Relaxed crystal structures

Ca3C16Cl2 (R-3m), relaxed in r2SCAN+rVV10:
{"group": "R-3m", "cell": {"a": 4.971, "c": 37.327}, "sites": [["Ca", "3a", 0, 0, 0], ["Ca", "6c", 0, 0, 0.118], ["Cl", "6c", 0, 0, 0.1933], ["C", "18h", 0.1677, 0.8323, 0.0589], ["C", "18h", 0.8321, 0.1679, 0.0581], ["C", "6c", 0, 0, 0.3922], ["C", "6c", 0, 0, 0.2767]]}

Ca3C16Br2 (R-3m), relaxed in r2SCAN+rVV10:
{"group": "R-3m", "cell": {"a": 4.977, "c": 38.551}, "sites": [["Ca", "3a", 0, 0, 0], ["Ca", "6c", 0, 0, 0.1142], ["Br", "6c", 0, 0, 0.1948], ["C", "18h", 0.1677, 0.8323, 0.057], ["C", "18h", 0.8321, 0.1679, 0.0563], ["C", "6c", 0, 0, 0.3902], ["C", "6c", 0, 0, 0.2785]]}

Ca3C16I2 (R-3m), relaxed in r2SCAN+rVV10:
{"group": "R-3m", "cell": {"a": 4.977, "c": 43.497}, "sites": [["Ca", "3a", 0, 0, 0], ["Ca", "6c", 0, 0, 0.1008], ["I", "6c", 0, 0, 0.2017], ["C", "18h", 0.1678, 0.8322, 0.0504], ["C", "18h", 0.8321, 0.1679, 0.05], ["C", "6c", 0, 0, 0.3835], ["C", "6c", 0, 0, 0.2844]]}

Ca3C16IBr (R3m), relaxed in r2SCAN+rVV10:
{"group": "R3m", "cell": {"a": 4.977, "c": 40.646}, "sites": [["Ca", "3a", 0, 0, 0], ["Ca", "3a", 0, 0, 0.109], ["Ca", "3a", 0, 0, 0.8925], ["I", "3a", 0, 0, 0.194], ["Br", "3a", 0, 0, 0.7987], ["C", "9b", 0.1676, 0.8324, 0.0541], ["C", "9b", 0.8322, 0.1678, 0.0535], ["C", "9b", 0.8322, 0.1678, 0.946], ["C", "9b", 0.1679, 0.8321, 0.9464], ["C", "3a", 0, 0, 0.3872], ["C", "3a", 0, 0, 0.6128], ["C", "3a", 0, 0, 0.2809], ["C", "3a", 0, 0, 0.7186]]}

Ca3C12BrF (P3m1), relaxed in r2SCAN+rVV10:
{"group": "P3m1", "cell": {"a": 4.311, "c": 13.413}, "sites": [["Ca", "1a", 0, 0, 0], ["Ca", "1b", "1/3", "2/3", 0.3364], ["Ca", "1c", "2/3", "1/3", 0.6756], ["F", "1c", "2/3", "1/3", 0.3713], ["Br", "1b", "1/3", "2/3", 0.5596], ["C", "6e", 0.3336, 0.0003, 0.1657], ["C", "6e", 0.3335, -0.0001, 0.8349]]}

NaCa3C16Cl3 (P3m1), relaxed in r2SCAN+rVV10:
{"group": "P3m1", "cell": {"a": 4.958, "c": 15.889}, "sites": [["Na", "1a", 0, 0, -0.0004], ["Ca", "1a", 0, 0, 0.2774], ["Ca", "1a", 0, 0, 0.7231], ["Ca", "1c", "2/3", "1/3", 0.4973], ["Cl", "1c", "2/3", "1/3", 0.3296], ["Cl", "1a", 0, 0, 0.4749], ["Cl", "1c", "2/3", "1/3", 0.6644], ["C", "3d", 0.1675, 0.8325, 0.1399], ["C", "3d", 0.8321, 0.1679, 0.1383], ["C", "3d", 0.1676, 0.8324, 0.8595], ["C", "3d", 0.8321, 0.1679, 0.8608], ["C", "1b", "1/3", "2/3", 0.1419], ["C", "1b", "1/3", "2/3", 0.8575], ["C", "1c", "2/3", "1/3", 0.1367], ["C", "1c", "2/3", "1/3", 0.8618]]}

Ca3C18F2 (P-62m), relaxed in r2SCAN+rVV10:
{"group": "P-62m", "cell": {"a": 7.434, "c": 4.976}, "sites": [["Ca", "3f", 0.3803, 0, 0], ["F", "2c", "1/3", "2/3", 0], ["C", "6k", 0.111, 0.2222, 0.5], ["C", "6k", 0.4449, 0.8887, 0.5], ["C", "6k", 0.2216, 0.4443, 0.5]]}

Ca3C24F2 (P6/mmm), relaxed in r2SCAN+rVV10:
{"group": "P6/mmm", "cell": {"a": 8.56, "c": 4.862}, "sites": [["Ca", "3f", 0.5, 0, 0], ["F", "2c", "1/3", "2/3", 0], ["C", "6k", 0.1656, 0, 0.5], ["C", "6k", 0.3325, 0, 0.5], ["C", "12q", 0.1665, 0.4997, 0.5]]}

Ca3C18F2 (P3m1), relaxed in r2SCAN+rVV10:
{"group": "P3m1", "cell": {"a": 4.29, "c": 14.999}, "sites": [["Ca", "1a", 0, 0, 0], ["Ca", "1b", "1/3", "2/3", 0.2953], ["Ca", "1c", "2/3", "1/3", 0.4876], ["F", "1c", "2/3", "1/3", 0.3386], ["F", "1b", "1/3", "2/3", 0.4461], ["C", "6e", 0.3335, 0.0002, 0.146], ["C", "6e", 0.3336, 0.0001, 0.6405], ["C", "6e", 0.3331, 0, 0.8483]]}

Ca3C18F2 (Cm), relaxed in r2SCAN+rVV10:
{"group": "Cm", "cell": {"a": 7.426, "b": 12.883, "c": 5.573, "beta": 118.82}, "sites": [["Ca", "2a", 0.38, 0, 0], ["Ca", "4b", 0.824, 0.1932, 0.0113], ["F", "4b", 0.0144, 0.3413, 0.0071], ["C", "4b", 0.0075, 0.0555, 0.5127], ["C", "4b", 0.3311, 0.0555, 0.4832], ["C", "4b", 0.6814, 0.0557, 0.5333], ["C", "4b", 0.1641, 0.1112, 0.485], ["C", "4b", 0.505, 0.1109, 0.5047], ["C", "4b", 0.8498, 0.1115, 0.5369], ["C", "4b", 0.1714, 0.2221, 0.5045], ["C", "4b", 0.5052, 0.222, 0.5068], ["C", "4b", 0.8412, 0.2223, 0.5146]]}
